Relaxed crystal structures

Mn5Fe (Cmmm), relaxed in r2SCAN:
{"group": "Cmmm", "cell": {"a": 4.184, "b": 9.234, "c": 4.174}, "sites": [["Mn", "2a", 0, 0, 0], ["Mn", "4i", 0, 0.3377, 0], ["Mn", "4j", 0, 0.1676, 0.5], ["Fe", "2c", 0.5, 0, 0.5]]}
